Relaxed surfaces of Nb2ZnAl5 (P4/mmm)

Miller indices refer to the conventional cell with roughly a = 3.8 Å, c = 8.5 Å. A slab's termination, or an adsorbate's site, needn't be the most stable one. Unless it was free, the lattice is the bulk crystal's, which may come from another functional.

A (112) slab (25 Al, 10 Nb and 5 Zn atoms), relaxed in r2SCAN:
40
Lattice="5.4096 0 0 0 10.1775 0 0 0 23.9792" pbc="T T F"
Al 0 3.739 7.278
Al 1.396 1.173 7.425
Al 4.014 1.173 7.425
Zn 0 9.066 7.374
Nb 2.705 3.645 7.492
Al 1.409 6.214 7.487
Al 4 6.214 7.487
Nb 2.705 8.761 7.464
Nb 0 7.323 9.619
Nb 0 2.225 9.7
Al 2.705 2.229 9.746
Al 1.356 4.762 9.727
Al 4.054 4.762 9.727
Zn 2.705 7.306 9.709
Al 1.367 9.836 9.675
Al 4.042 9.836 9.675
Al 0 0.776 11.99
Nb 2.705 0.776 11.99
Al 1.351 3.353 12.027
Al 4.058 3.353 12.027
Zn 0 5.865 11.99
Nb 2.705 5.865 11.99
Al 1.351 8.376 11.952
Al 4.058 8.376 11.952
Al 2.705 9.5 14.233
Al 1.367 1.893 14.305
Al 4.042 1.893 14.305
Zn 2.705 4.423 14.27
Al 1.356 6.967 14.252
Al 4.054 6.967 14.252
Nb 0 9.504 14.279
Nb 0 4.406 14.36
Nb 2.705 2.969 16.515
Al 1.409 5.516 16.492
Al 4 5.516 16.492
Nb 2.705 8.084 16.487
Al 1.396 0.378 16.554
Al 4.014 0.378 16.554
Zn 0 2.664 16.605
Al 0 7.99 16.701

A (101) slab (30 Al, 12 Nb and 6 Zn atoms), relaxed in r2SCAN:
48
Lattice="7.6503 0 0 0 9.4314 0 0 0 25.2692" pbc="T T F"
Al 7.64 4.338 7.574
Zn 1.93 9.048 7.597
Al 0.012 1.204 8.32
Al 3.807 1.243 8.295
Al 5.732 5.978 8.312
Al 1.918 5.956 8.361
Nb 0.013 7.862 9.109
Nb 3.823 7.855 9.131
Nb 1.88 3.141 9.165
Nb 5.761 3.134 9.177
Al 5.733 0.354 9.931
Al 3.836 5.098 9.969
Al 1.918 0.403 10.076
Al 7.638 5.156 10.102
Al 3.822 2.388 10.866
Al 7.649 2.375 10.901
Zn 1.912 7.089 10.881
Zn 5.743 7.114 10.877
Al 3.843 9.032 11.738
Al 7.632 9.047 11.735
Al 1.924 4.386 11.766
Al 5.724 4.374 11.78
Nb 1.911 1.62 12.648
Nb 5.736 1.606 12.621
Nb 0.002 6.336 12.648
Nb 3.827 6.321 12.621
Al 0.018 3.625 13.531
Al 3.807 3.61 13.534
Al 1.899 8.284 13.489
Al 5.749 8.271 13.504
Al 7.648 0.838 14.403
Al 3.824 0.851 14.368
Zn 1.918 5.543 14.392
Zn 5.737 5.569 14.388
Al 5.743 2.823 15.193
Al 3.812 7.501 15.167
Al 1.908 2.872 15.338
Al 0.011 7.559 15.3
Nb 1.936 0.092 16.092
Nb 5.706 0.085 16.104
Nb 7.648 4.802 16.138
Nb 3.838 4.795 16.161
Al 3.837 2.022 16.949
Al 5.743 6.701 16.908
Al 7.632 1.983 16.974
Al 1.907 6.68 16.957
Zn 5.755 3.609 17.672
Al 3.815 8.319 17.695

A (100) slab (15 Al, 6 Nb and 3 Zn atoms), relaxed in r2SCAN with the first 8 atoms held:
24
Lattice="3.8251 0 0 0 8.6208 0 0 0 24.3428" pbc="T T F"
Nb 0 0 11.215
Al 1.913 2.122 11.215
Al 0 4.31 11.215
Al 1.913 6.498 11.215
Zn 1.913 0 13.128
Al 0 2.122 13.128
Nb 1.913 4.31 13.128
Al 0 6.498 13.128
Nb 0 0 7.389
Al 1.913 2.061 7.391
Al 0 4.31 7.447
Al 1.913 6.56 7.391
Zn 1.913 0 9.291
Al 0 2.12 9.279
Nb 1.913 4.31 9.316
Al 0 6.501 9.279
Al 0 4.31 15.026
Nb 0 0 15.074
Al 1.913 2.148 15.052
Al 1.913 6.473 15.052
Zn 1.913 0 16.911
Al 0 2.229 16.908
Nb 1.913 4.31 16.887
Al 0 6.392 16.908

A (001) slab (10 Al, 4 Nb and 2 Zn atoms), relaxed in r2SCAN with the first 8 atoms held:
16
Lattice="3.8251 0 0 0 3.8251 0 0 0 29.8337" pbc="T T F"
Nb 0 0 11.7
Zn 1.913 1.913 11.7
Al 1.913 0 13.823
Al 0 1.913 13.823
Al 0 0 16.011
Nb 1.913 1.913 16.011
Al 1.913 0 18.199
Al 0 1.913 18.199
Al 0 0 7.232
Nb 1.913 1.913 7.431
Al 1.913 0 9.545
Al 0 1.913 9.545
Zn 1.913 1.913 20.209
Nb 0 0 20.364
Al 1.913 0 22.335
Al 0 1.913 22.335
